Relaxed structures from a DFT study of SiMe3(NHSiMe3) adsorbed on bare Pt(111)

They can include metastable forms and reference structures, such as a clean host or a free molecule. Learned potentials proposed many of the starting structures, and made any amorphous part.

A slab (C6H19NPt64Si2), relaxed in r2SCAN+rVV10 with the first 32 atoms held:
92
Lattice="11.1024 0 0 -5.5512 9.615 0 0 0 31" pbc="T T F"
Pt 0 1.603 5
Pt 2.776 1.603 5
Pt 5.551 1.603 5
Pt 8.327 1.603 5
Pt -1.388 4.006 5
Pt 1.388 4.006 5
Pt 4.163 4.006 5
Pt 6.939 4.006 5
Pt -2.776 6.41 5
Pt 0 6.41 5
Pt 2.776 6.41 5
Pt 5.551 6.41 5
Pt -4.163 8.814 5
Pt -1.388 8.814 5
Pt 1.388 8.814 5
Pt 4.163 8.814 5
Pt 1.388 0.801 7.266
Pt 4.163 0.801 7.266
Pt 6.939 0.801 7.266
Pt 9.715 0.801 7.266
Pt 0 3.205 7.266
Pt 2.776 3.205 7.266
Pt 5.551 3.205 7.266
Pt 8.327 3.205 7.266
Pt -1.388 5.609 7.266
Pt 1.388 5.609 7.266
Pt 4.163 5.609 7.266
Pt 6.939 5.609 7.266
Pt -2.776 8.012 7.266
Pt 0 8.012 7.266
Pt 2.776 8.012 7.266
Pt 5.551 8.012 7.266
Pt 11.101 0 9.506
Pt -1.387 2.405 9.51
Pt 1.387 2.404 9.508
Pt 4.162 2.405 9.509
Pt 6.939 2.403 9.509
Pt -2.775 4.806 9.507
Pt -0.001 4.808 9.512
Pt 2.775 4.808 9.51
Pt 5.551 4.809 9.508
Pt -1.386 7.21 9.512
Pt 1.388 7.21 9.515
Pt 4.162 7.211 9.511
Pt 6.936 7.211 9.509
Pt -2.776 9.612 9.508
Pt -0.001 9.613 9.511
Pt 2.776 9.614 9.506
Pt 0 1.596 11.789
Pt 2.776 1.603 11.788
Pt 5.551 1.608 11.79
Pt 8.324 1.602 11.788
Pt -1.394 4.004 11.794
Pt 1.395 4.004 11.791
Pt 4.167 4.006 11.793
Pt 6.932 4.006 11.791
Pt -2.784 6.41 11.787
Pt 0.001 6.411 11.807
Pt 2.78 6.409 11.8
Pt 5.548 6.408 11.795
Pt -4.171 8.812 11.791
Pt -1.394 8.815 11.794
Pt 1.394 8.814 11.793
Pt 4.166 8.812 11.792
H -1.358 4.168 13.973
H -1.369 8.667 13.969
H 1.656 3.812 14.094
H 1.649 9.04 14.098
H 1.184 6.427 14.448
C -1.472 4.253 15.076
C -1.485 8.584 15.071
C 1.512 3.678 15.183
H -2.295 7.871 15.245
C 1.495 9.179 15.185
H 6.785 0.615 15.329
H 1.263 2.625 15.336
H -2.287 4.96 15.25
N 0.579 6.425 15.266
H -1.778 3.268 15.439
H -1.799 9.567 15.432
H 2.477 3.883 15.654
H 2.457 8.986 15.665
Si 0.166 4.821 15.787
Si 0.155 8.027 15.786
C 0.023 8.127 17.648
C 0.039 4.721 17.65
H -0.08 3.674 17.939
H -0.104 9.174 17.937
H -0.822 5.265 18.042
H -0.835 7.578 18.038
H 0.935 5.106 18.14
H 0.921 7.749 18.141

A slab (C6H19NPt64Si2), relaxed in r2SCAN+rVV10 with the first 32 atoms held:
92
Lattice="11.1024 0 0 -5.5512 9.615 0 0 0 31" pbc="T T F"
Pt 0 1.603 5
Pt 2.776 1.603 5
Pt 5.551 1.603 5
Pt 8.327 1.603 5
Pt -1.388 4.006 5
Pt 1.388 4.006 5
Pt 4.163 4.006 5
Pt 6.939 4.006 5
Pt -2.776 6.41 5
Pt 0 6.41 5
Pt 2.776 6.41 5
Pt 5.551 6.41 5
Pt -4.163 8.814 5
Pt -1.388 8.814 5
Pt 1.388 8.814 5
Pt 4.163 8.814 5
Pt 1.388 0.801 7.266
Pt 4.163 0.801 7.266
Pt 6.939 0.801 7.266
Pt 9.715 0.801 7.266
Pt 0 3.205 7.266
Pt 2.776 3.205 7.266
Pt 5.551 3.205 7.266
Pt 8.327 3.205 7.266
Pt -1.388 5.609 7.266
Pt 1.388 5.609 7.266
Pt 4.163 5.609 7.266
Pt 6.939 5.609 7.266
Pt -2.776 8.012 7.266
Pt 0 8.012 7.266
Pt 2.776 8.012 7.266
Pt 5.551 8.012 7.266
Pt 5.553 0.001 9.506
Pt 8.329 -0.001 9.509
Pt 1.39 2.401 9.508
Pt 4.166 2.402 9.508
Pt 6.939 2.403 9.508
Pt 9.714 2.401 9.508
Pt 0.001 4.806 9.509
Pt 2.778 4.805 9.507
Pt 5.552 4.81 9.514
Pt 8.326 4.806 9.508
Pt -4.163 7.211 9.513
Pt -1.388 7.211 9.508
Pt 1.39 7.211 9.509
Pt 4.166 7.211 9.514
Pt -5.55 9.613 9.511
Pt -2.775 9.614 9.509
Pt 0.002 1.607 11.791
Pt 2.781 1.606 11.79
Pt 5.555 1.6 11.795
Pt 8.327 1.605 11.791
Pt -1.384 4.001 11.79
Pt 1.388 4 11.789
Pt 4.17 4 11.793
Pt 6.939 4 11.794
Pt -2.768 6.404 11.789
Pt 0.003 6.405 11.791
Pt 2.774 6.404 11.788
Pt 5.555 6.404 11.809
Pt -4.157 8.816 11.794
Pt -1.378 8.813 11.788
Pt 1.385 8.813 11.79
Pt 4.163 8.816 11.796
H 2.897 5.868 14.032
H -3.9 8.821 14.021
H -2.775 5.899 14.057
H 3.996 8.819 14.063
H 5.611 5.78 14.782
C 2.779 5.918 15.131
C 3.713 8.829 15.135
C -3.653 8.862 15.101
C -2.665 5.973 15.155
H 2.663 9.131 15.191
H -2.614 9.196 15.18
H 1.749 6.226 15.324
H -1.641 6.305 15.347
N 5.602 6.554 15.437
H 1.258 0.018 15.538
H 2.913 4.9 15.507
H -2.779 4.96 15.552
H 4.317 9.606 15.61
Si 4.013 7.121 15.845
Si -3.926 7.163 15.842
C 3.784 7.219 17.7
C -3.713 7.308 17.695
H 2.748 7.477 17.935
H -2.684 7.59 17.931
H -4.364 8.072 18.125
H 4.012 6.264 18.179
H 7.173 6.363 18.197
H 4.42 7.982 18.154

A slab (C6H19NPt64Si2), relaxed in r2SCAN+rVV10 with the first 32 atoms held:
92
Lattice="11.1024 0 0 -5.5512 9.615 0 0 0 31" pbc="T T F"
Pt 0 1.603 5
Pt 2.776 1.603 5
Pt 5.551 1.603 5
Pt 8.327 1.603 5
Pt -1.388 4.006 5
Pt 1.388 4.006 5
Pt 4.163 4.006 5
Pt 6.939 4.006 5
Pt -2.776 6.41 5
Pt 0 6.41 5
Pt 2.776 6.41 5
Pt 5.551 6.41 5
Pt -4.163 8.814 5
Pt -1.388 8.814 5
Pt 1.388 8.814 5
Pt 4.163 8.814 5
Pt 1.388 0.801 7.266
Pt 4.163 0.801 7.266
Pt 6.939 0.801 7.266
Pt 9.715 0.801 7.266
Pt 0 3.205 7.266
Pt 2.776 3.205 7.266
Pt 5.551 3.205 7.266
Pt 8.327 3.205 7.266
Pt -1.388 5.609 7.266
Pt 1.388 5.609 7.266
Pt 4.163 5.609 7.266
Pt 6.939 5.609 7.266
Pt -2.776 8.012 7.266
Pt 0 8.012 7.266
Pt 2.776 8.012 7.266
Pt 5.551 8.012 7.266
Pt 0 0.002 9.506
Pt 2.776 0 9.509
Pt 8.327 0 9.509
Pt -1.386 2.404 9.509
Pt 1.387 2.404 9.508
Pt 4.163 2.402 9.508
Pt 6.941 2.402 9.508
Pt -2.774 4.806 9.508
Pt 0 4.811 9.514
Pt 2.774 4.806 9.508
Pt 5.551 4.807 9.509
Pt -4.162 7.211 9.509
Pt -1.387 7.212 9.513
Pt 1.387 7.212 9.513
Pt 4.163 7.211 9.509
Pt 0 9.614 9.511
Pt 0 1.602 11.795
Pt 2.773 1.608 11.79
Pt 5.552 1.609 11.791
Pt 8.33 1.607 11.791
Pt -1.384 4.002 11.795
Pt 1.385 4.002 11.794
Pt 4.166 4.002 11.789
Pt 6.938 4.002 11.79
Pt -2.779 6.405 11.79
Pt 0.001 6.405 11.808
Pt 2.78 6.406 11.789
Pt 5.551 6.406 11.79
Pt -4.169 8.815 11.788
Pt -1.39 8.819 11.794
Pt 1.392 8.818 11.794
Pt 4.17 8.815 11.789
H 2.706 5.925 14.041
H -2.714 5.997 14.037
H -1.575 8.903 14.03
H 1.65 8.88 14.062
H -0.004 5.858 14.772
C 2.825 5.977 15.14
C -2.834 6.06 15.136
C -1.831 8.941 15.109
C 1.91 8.891 15.139
H 2.959 9.19 15.213
H -2.868 9.279 15.183
H 3.857 6.282 15.33
H 7.247 6.399 15.322
N 0.006 6.625 15.436
H -2.73 5.042 15.52
H 2.688 4.961 15.518
H 4.362 0.091 15.553
H 6.851 0.055 15.601
Si -1.568 7.236 15.839
Si 1.596 7.187 15.85
C 1.814 7.286 17.706
C -1.79 7.362 17.693
H 2.85 7.543 17.945
H -2.819 7.649 17.925
H -1.135 8.114 18.136
H 1.583 6.333 18.185
H -1.586 6.408 18.184
H 1.179 8.051 18.156

A slab (C6H19NPt64Si2), relaxed in r2SCAN+rVV10 with the first 32 atoms held:
92
Lattice="11.1024 0 0 -5.5512 9.615 0 0 0 31" pbc="T T F"
Pt 0 1.603 5
Pt 2.776 1.603 5
Pt 5.551 1.603 5
Pt 8.327 1.603 5
Pt -1.388 4.006 5
Pt 1.388 4.006 5
Pt 4.163 4.006 5
Pt 6.939 4.006 5
Pt -2.776 6.41 5
Pt 0 6.41 5
Pt 2.776 6.41 5
Pt 5.551 6.41 5
Pt -4.163 8.814 5
Pt -1.388 8.814 5
Pt 1.388 8.814 5
Pt 4.163 8.814 5
Pt 1.388 0.801 7.266
Pt 4.163 0.801 7.266
Pt 6.939 0.801 7.266
Pt 9.715 0.801 7.266
Pt 0 3.205 7.266
Pt 2.776 3.205 7.266
Pt 5.551 3.205 7.266
Pt 8.327 3.205 7.266
Pt -1.388 5.609 7.266
Pt 1.388 5.609 7.266
Pt 4.163 5.609 7.266
Pt 6.939 5.609 7.266
Pt -2.776 8.012 7.266
Pt 0 8.012 7.266
Pt 2.776 8.012 7.266
Pt 5.551 8.012 7.266
Pt 5.552 0.003 9.489
Pt 8.325 0.007 9.489
Pt 1.379 2.408 9.491
Pt 4.17 2.409 9.496
Pt 6.941 2.428 9.508
Pt 9.686 2.439 9.512
Pt 2.772 4.814 9.494
Pt 5.557 4.806 9.497
Pt 1.368 7.21 9.502
Pt 4.158 7.208 9.498
Pt -2.781 9.608 9.502
Pt 5.565 9.585 9.506
Pt -0.029 4.805 9.555
Pt -4.138 7.177 9.554
Pt -1.415 7.198 9.561
Pt -2.761 4.854 9.659
Pt -0.037 1.61 11.721
Pt -1.339 8.842 11.745
Pt 2.778 1.62 11.759
Pt 5.536 1.607 11.797
Pt 8.281 1.579 11.787
Pt 1.412 4.014 11.773
Pt 4.141 4.002 11.796
Pt 6.881 3.974 11.813
Pt 0.016 6.441 11.815
Pt 2.747 6.411 11.797
Pt 5.469 6.385 11.768
Pt -4.257 8.849 11.766
Pt 1.374 8.817 11.802
Pt 4.086 8.812 11.789
Pt -1.354 3.984 11.947
Pt -2.854 6.422 12.216
H -4.137 8.836 13.591
C -3.482 7.883 13.691
H 1.042 1.388 14.119
H 8.95 2.946 14.083
N -1.474 3.715 14.091
Si -2.386 5.268 14.213
H -2.584 8.28 14.157
H -4.106 7.323 14.386
H 1.102 5.268 14.53
H 6.733 3.837 14.643
H 10.59 0.806 14.742
H 2.146 3.864 14.663
H -0.671 7.021 14.729
C 0.335 1.466 14.951
C 1.299 4.377 15.13
C 7.153 4.735 15.11
H 6.365 5.488 15.097
Si -0.167 3.232 15.238
C -1.355 6.399 15.312
H 0.838 1.097 15.852
H -2.025 7.06 15.867
H -0.767 5.848 16.045
H 1.611 4.706 16.126
H 7.396 4.5 16.152
H 9.29 2.521 16.942
C -0.99 3.241 16.925
H -1.384 4.205 17.245
H -0.262 2.915 17.674

A slab (C6H19NPt64Si2), relaxed in r2SCAN+rVV10 with the first 32 atoms held:
92
Lattice="11.1024 0 0 -5.5512 9.615 0 0 0 31" pbc="T T F"
Pt 0 1.603 5
Pt 2.776 1.603 5
Pt 5.551 1.603 5
Pt 8.327 1.603 5
Pt -1.388 4.006 5
Pt 1.388 4.006 5
Pt 4.163 4.006 5
Pt 6.939 4.006 5
Pt -2.776 6.41 5
Pt 0 6.41 5
Pt 2.776 6.41 5
Pt 5.551 6.41 5
Pt -4.163 8.814 5
Pt -1.388 8.814 5
Pt 1.388 8.814 5
Pt 4.163 8.814 5
Pt 1.388 0.801 7.266
Pt 4.163 0.801 7.266
Pt 6.939 0.801 7.266
Pt 9.715 0.801 7.266
Pt 0 3.205 7.266
Pt 2.776 3.205 7.266
Pt 5.551 3.205 7.266
Pt 8.327 3.205 7.266
Pt -1.388 5.609 7.266
Pt 1.388 5.609 7.266
Pt 4.163 5.609 7.266
Pt 6.939 5.609 7.266
Pt -2.776 8.012 7.266
Pt 0 8.012 7.266
Pt 2.776 8.012 7.266
Pt 5.551 8.012 7.266
Pt 1.391 2.398 9.501
Pt 4.164 2.388 9.499
Pt 6.944 2.39 9.496
Pt -2.761 4.8 9.545
Pt 2.77 4.798 9.492
Pt 5.553 4.801 9.493
Pt -4.13 7.191 9.52
Pt 1.367 7.183 9.514
Pt 4.173 7.207 9.488
Pt -5.538 9.607 9.501
Pt -2.766 9.592 9.507
Pt -0.003 9.589 9.501
Pt 2.787 9.604 9.488
Pt -1.378 2.435 9.556
Pt -0.021 4.809 9.612
Pt -1.381 7.168 9.602
Pt 8.33 1.55 11.775
Pt 0.027 1.558 11.784
Pt 2.79 1.565 11.79
Pt 5.551 1.571 11.783
Pt 1.423 3.972 11.785
Pt 4.166 3.971 11.772
Pt 6.923 3.953 11.757
Pt 2.827 6.389 11.753
Pt 5.547 6.401 11.772
Pt -4.146 8.784 11.8
Pt -1.383 8.786 11.799
Pt 1.415 8.811 11.759
Pt 4.187 8.793 11.793
Pt -2.801 6.367 11.944
Pt -1.37 3.964 11.98
Pt 0.092 6.437 12.012
C 0.592 6.606 14.009
N -1.606 4.314 14.121
Si -2.995 5.502 14.07
H 8.249 1.323 14.159
H 0.307 1.537 14.224
H -0.765 4.882 14.239
H 1.31 7.415 14.158
H 6.334 3.683 14.311
H 1.059 5.675 14.347
H 5.738 5.302 14.65
H -0.308 6.835 14.577
C 6.597 4.637 14.773
H 1.057 2.985 14.889
H -2.085 7.724 14.877
C 0.285 2.233 15.075
C 8.372 1.686 15.191
Si -1.403 2.975 15.315
C -2.728 6.935 15.264
H -3.717 7.376 15.418
H 7.398 2.026 15.544
H 8.672 0.822 15.793
H 6.751 4.476 15.847
H 0.572 1.667 15.966
H -2.354 6.597 16.236
C -1.448 3.813 16.989
H -0.678 4.585 17.067
H -2.413 4.275 17.207
H -1.252 3.075 17.771

A slab (C6H19NPt64Si2), relaxed in rev-vdW-DF2 with the first 32 atoms held:
92
Lattice="11.1835 0 0 -5.5917 9.6852 0 0 0 31.2263" pbc="T T F"
Pt 0 1.615 5.037
Pt 2.796 1.615 5.037
Pt 5.591 1.615 5.037
Pt 8.388 1.615 5.037
Pt -1.398 4.035 5.037
Pt 1.398 4.035 5.037
Pt 4.193 4.035 5.037
Pt 6.99 4.035 5.037
Pt -2.796 6.457 5.037
Pt 0 6.457 5.037
Pt 2.796 6.457 5.037
Pt 5.592 6.457 5.037
Pt -4.193 8.878 5.037
Pt -1.398 8.878 5.037
Pt 1.398 8.878 5.037
Pt 4.193 8.878 5.037
Pt 1.398 0.807 7.319
Pt 4.193 0.807 7.319
Pt 6.99 0.807 7.319
Pt 9.786 0.807 7.319
Pt 0 3.228 7.319
Pt 2.796 3.228 7.319
Pt 5.592 3.228 7.319
Pt 8.388 3.228 7.319
Pt -1.398 5.65 7.319
Pt 1.398 5.65 7.319
Pt 4.193 5.65 7.319
Pt 6.99 5.65 7.319
Pt -2.796 8.07 7.319
Pt 0 8.07 7.319
Pt 2.796 8.07 7.319
Pt 5.592 8.07 7.319
Pt -0.001 -0.001 9.575
Pt -1.397 2.423 9.578
Pt 1.397 2.421 9.576
Pt 4.193 2.422 9.578
Pt 6.989 2.421 9.578
Pt -2.795 4.841 9.576
Pt -0.001 4.844 9.581
Pt 2.795 4.843 9.579
Pt 5.591 4.844 9.577
Pt -1.396 7.263 9.581
Pt 1.398 7.262 9.584
Pt 4.193 7.263 9.58
Pt 6.988 7.263 9.578
Pt -2.796 9.682 9.577
Pt 0 9.683 9.58
Pt 2.796 9.684 9.576
Pt 0 1.608 11.871
Pt 2.797 1.613 11.87
Pt 5.591 1.618 11.873
Pt 8.386 1.614 11.87
Pt -1.402 4.034 11.879
Pt 1.404 4.032 11.875
Pt 4.197 4.035 11.875
Pt 6.984 4.035 11.873
Pt -2.801 6.456 11.869
Pt 0.002 6.457 11.891
Pt 2.799 6.455 11.883
Pt 5.59 6.455 11.877
Pt -4.199 8.876 11.874
Pt -1.403 8.877 11.879
Pt 1.403 8.879 11.876
Pt 4.197 8.876 11.874
H -1.438 4.245 14.15
H 1.586 3.783 14.223
H -1.426 8.665 14.153
H 1.596 9.114 14.226
H 1.206 6.447 14.617
C 1.477 3.671 15.326
C -1.517 4.306 15.262
C -1.505 8.603 15.265
C 1.493 9.22 15.33
N 0.589 6.448 15.437
H 6.841 0.592 15.522
H 1.225 2.615 15.511
H -2.322 5.025 15.483
H -2.313 7.888 15.486
H -1.828 3.311 15.621
H -1.81 9.598 15.626
H 2.463 3.881 15.769
H 2.478 8.999 15.768
Si 0.15 4.837 15.956
Si 0.159 8.061 15.959
C 0.05 4.726 17.83
C 0.06 8.169 17.833
H -0.093 3.672 18.116
H -0.075 9.223 18.121
H -0.796 5.295 18.242
H -0.791 7.606 18.243
H 0.971 5.087 18.31
H 0.978 7.801 18.312

A slab (C6H19NPt64Si2), relaxed in vdW-DF2 with the first 32 atoms held:
92
Lattice="11.6431 0 0 -5.8215 10.0832 0 0 0 32.5097" pbc="T T F"
Pt 0 1.681 5.243
Pt 2.911 1.681 5.243
Pt 5.821 1.681 5.243
Pt 8.732 1.681 5.243
Pt -1.456 4.201 5.243
Pt 1.456 4.201 5.243
Pt 4.366 4.201 5.243
Pt 7.277 4.201 5.243
Pt -2.911 6.722 5.243
Pt 0 6.722 5.243
Pt 2.911 6.722 5.243
Pt 5.821 6.722 5.243
Pt -4.366 9.243 5.243
Pt -1.456 9.243 5.243
Pt 1.456 9.243 5.243
Pt 4.366 9.243 5.243
Pt 1.456 0.84 7.62
Pt 4.366 0.84 7.62
Pt 7.277 0.84 7.62
Pt 10.188 0.84 7.62
Pt 0 3.361 7.62
Pt 2.911 3.361 7.62
Pt 5.821 3.361 7.62
Pt 8.732 3.361 7.62
Pt -1.456 5.882 7.62
Pt 1.456 5.882 7.62
Pt 4.366 5.882 7.62
Pt 7.277 5.882 7.62
Pt -2.911 8.402 7.62
Pt 0 8.402 7.62
Pt 2.911 8.402 7.62
Pt 5.821 8.402 7.62
Pt 0.001 0.001 9.97
Pt 2.911 -0.001 9.969
Pt 5.824 0.001 9.97
Pt 8.737 0.002 9.968
Pt -1.451 2.523 9.971
Pt 1.457 2.521 9.969
Pt 4.367 2.523 9.972
Pt 7.28 2.522 9.971
Pt -2.909 5.042 9.969
Pt 0.002 5.045 9.972
Pt 2.914 5.044 9.971
Pt 5.824 5.045 9.972
Pt -4.366 7.564 9.972
Pt -1.451 7.562 9.972
Pt 1.459 7.562 9.975
Pt 4.368 7.564 9.974
Pt 0.005 1.68 12.373
Pt 2.918 1.683 12.37
Pt 5.827 1.688 12.371
Pt 8.737 1.685 12.371
Pt -1.454 4.205 12.368
Pt 1.467 4.202 12.363
Pt 4.375 4.205 12.375
Pt 7.278 4.205 12.373
Pt -2.91 6.725 12.366
Pt 0.01 6.728 12.385
Pt 2.92 6.726 12.381
Pt 5.824 6.724 12.378
Pt -4.366 9.245 12.373
Pt -1.455 9.246 12.365
Pt 1.467 9.248 12.364
Pt 4.375 9.245 12.375
H -1.499 4.591 14.944
H -1.55 8.948 14.915
H 1.59 4.102 14.954
H 1.537 9.526 14.97
H 1.206 6.815 15.388
C 1.503 4.011 16.046
C -1.524 4.642 16.041
C -1.589 8.902 16.013
C 1.417 9.629 16.058
N 0.591 6.806 16.2
H 6.956 0.585 16.251
H 1.266 2.964 16.262
H -2.314 5.35 16.315
H -2.36 8.172 16.28
H -1.814 3.653 16.412
H -1.913 9.885 16.373
H 2.486 4.233 16.473
H 2.396 9.451 16.513
Si 0.169 5.173 16.712
Si 0.112 8.425 16.706
C 0.106 5.054 18.601
C 0.017 8.543 18.594
H -0.024 4.008 18.893
H -0.155 9.584 18.882
H -0.728 5.617 19.026
H -0.803 7.951 19.007
H 1.028 5.42 19.059
H 0.945 8.212 19.068

A slab (C6H19NPt64Si2), relaxed in rev-vdW-DF2 with the first 32 atoms held:
92
Lattice="11.1835 0 0 -5.5917 9.6852 0 0 0 31.2263" pbc="T T F"
Pt 0 1.615 5.037
Pt 2.796 1.615 5.037
Pt 5.591 1.615 5.037
Pt 8.388 1.615 5.037
Pt -1.398 4.035 5.037
Pt 1.398 4.035 5.037
Pt 4.193 4.035 5.037
Pt 6.99 4.035 5.037
Pt -2.796 6.457 5.037
Pt 0 6.457 5.037
Pt 2.796 6.457 5.037
Pt 5.592 6.457 5.037
Pt -4.193 8.878 5.037
Pt -1.398 8.878 5.037
Pt 1.398 8.878 5.037
Pt 4.193 8.878 5.037
Pt 1.398 0.807 7.319
Pt 4.193 0.807 7.319
Pt 6.99 0.807 7.319
Pt 9.786 0.807 7.319
Pt 0 3.228 7.319
Pt 2.796 3.228 7.319
Pt 5.592 3.228 7.319
Pt 8.388 3.228 7.319
Pt -1.398 5.65 7.319
Pt 1.398 5.65 7.319
Pt 4.193 5.65 7.319
Pt 6.99 5.65 7.319
Pt -2.796 8.07 7.319
Pt 0 8.07 7.319
Pt 2.796 8.07 7.319
Pt 5.592 8.07 7.319
Pt 1.399 2.418 9.57
Pt 4.193 2.408 9.568
Pt 6.994 2.409 9.565
Pt -1.39 2.454 9.625
Pt -2.782 4.837 9.611
Pt 2.788 4.835 9.561
Pt 5.593 4.839 9.562
Pt -4.165 7.247 9.587
Pt 1.378 7.239 9.582
Pt 4.202 7.263 9.558
Pt -5.581 9.681 9.57
Pt -2.789 9.665 9.576
Pt -0.004 9.662 9.569
Pt 2.807 9.677 9.558
Pt -0.023 4.847 9.678
Pt -1.392 7.224 9.667
Pt 6.97 3.988 11.839
Pt 2.844 6.44 11.834
Pt 1.421 8.882 11.84
Pt 0.024 1.577 11.868
Pt 2.807 1.583 11.872
Pt 5.588 1.589 11.865
Pt 8.387 1.568 11.858
Pt 1.428 4.005 11.866
Pt 4.193 4.005 11.855
Pt 5.585 6.452 11.855
Pt -4.18 8.854 11.881
Pt -1.396 8.858 11.88
Pt 4.214 8.863 11.875
Pt -2.825 6.418 12.017
Pt -1.388 3.997 12.068
Pt 0.088 6.488 12.088
C 0.59 6.66 14.101
N -1.636 4.367 14.229
Si -3.037 5.559 14.166
H 1.332 7.458 14.248
H 8.293 1.392 14.264
H 0.321 1.655 14.334
H -0.79 4.945 14.34
H 6.367 3.734 14.435
H 1.037 5.714 14.448
H -0.314 6.918 14.664
H 5.764 5.37 14.754
C 6.629 4.701 14.888
H -2.091 7.788 14.964
H 1.05 3.066 15.129
C 0.266 2.299 15.233
C 8.42 1.73 15.313
C -2.765 7.014 15.349
Si -1.437 3.032 15.45
H -3.756 7.484 15.474
H 7.44 2.062 15.681
H 8.729 0.848 15.897
H 6.786 4.556 15.972
H 0.516 1.672 16.105
H -2.418 6.677 16.34
C -1.509 3.885 17.128
H -0.745 4.674 17.212
H -2.49 4.334 17.337
H -1.308 3.145 17.919

A slab (C6H19NPt64Si2), relaxed in vdW-DF2 with the first 32 atoms held:
92
Lattice="11.6431 0 0 -5.8215 10.0832 0 0 0 32.5097" pbc="T T F"
Pt 0 1.681 5.243
Pt 2.911 1.681 5.243
Pt 5.821 1.681 5.243
Pt 8.732 1.681 5.243
Pt -1.456 4.201 5.243
Pt 1.456 4.201 5.243
Pt 4.366 4.201 5.243
Pt 7.277 4.201 5.243
Pt -2.911 6.722 5.243
Pt 0 6.722 5.243
Pt 2.911 6.722 5.243
Pt 5.821 6.722 5.243
Pt -4.366 9.243 5.243
Pt -1.456 9.243 5.243
Pt 1.456 9.243 5.243
Pt 4.366 9.243 5.243
Pt 1.456 0.84 7.62
Pt 4.366 0.84 7.62
Pt 7.277 0.84 7.62
Pt 10.188 0.84 7.62
Pt 0 3.361 7.62
Pt 2.911 3.361 7.62
Pt 5.821 3.361 7.62
Pt 8.732 3.361 7.62
Pt -1.456 5.882 7.62
Pt 1.456 5.882 7.62
Pt 4.366 5.882 7.62
Pt 7.277 5.882 7.62
Pt -2.911 8.402 7.62
Pt 0 8.402 7.62
Pt 2.911 8.402 7.62
Pt 5.821 8.402 7.62
Pt 7.285 2.489 9.94
Pt 2.896 5.024 9.947
Pt 5.824 5.032 9.943
Pt 4.383 7.558 9.936
Pt 2.931 10.065 9.94
Pt 1.458 2.511 9.958
Pt 4.365 2.489 9.956
Pt -1.438 2.571 10.037
Pt -2.884 5.037 10.019
Pt -4.305 7.527 9.992
Pt 1.419 7.515 9.978
Pt -2.893 10.039 9.972
Pt -0.01 10.032 9.961
Pt -5.794 10.07 9.96
Pt -0.03 5.046 10.123
Pt -1.444 7.491 10.11
Pt 8.745 1.604 12.339
Pt 4.371 4.133 12.338
Pt 7.25 4.102 12.285
Pt 3.003 6.687 12.306
Pt 5.818 6.699 12.333
Pt 1.508 9.234 12.322
Pt 0.042 1.62 12.362
Pt 2.928 1.605 12.371
Pt 5.818 1.615 12.352
Pt 1.496 4.131 12.363
Pt -4.335 9.177 12.394
Pt -1.447 9.167 12.395
Pt 4.413 9.219 12.369
Pt -1.454 4.15 12.622
Pt -2.974 6.627 12.64
Pt 0.18 6.752 12.697
C 0.711 6.894 14.745
Si -3.063 5.902 14.879
H 1.521 7.61 14.865
H 8.716 1.553 14.96
N -1.739 4.623 14.959
H -0.85 5.124 15.001
H 0.221 1.94 15.06
H 6.712 4.181 15.073
H 1.052 5.914 15.087
H -0.159 7.235 15.3
H 6.163 5.822 15.4
C 6.988 5.121 15.554
H -1.971 8.071 15.657
C 8.717 1.974 15.972
C 0.134 2.523 15.983
H 0.919 3.285 15.966
C -2.703 7.364 16.046
H 7.715 2.356 16.178
Si -1.583 3.271 16.179
H -3.646 7.908 16.168
H 7.089 4.949 16.632
H 8.912 1.152 16.668
H 0.341 1.852 16.823
H -2.379 7.017 17.032
C -1.704 4.069 17.897
H -0.945 4.845 18.033
H 8.96 4.519 18.083
H -1.539 3.309 18.666
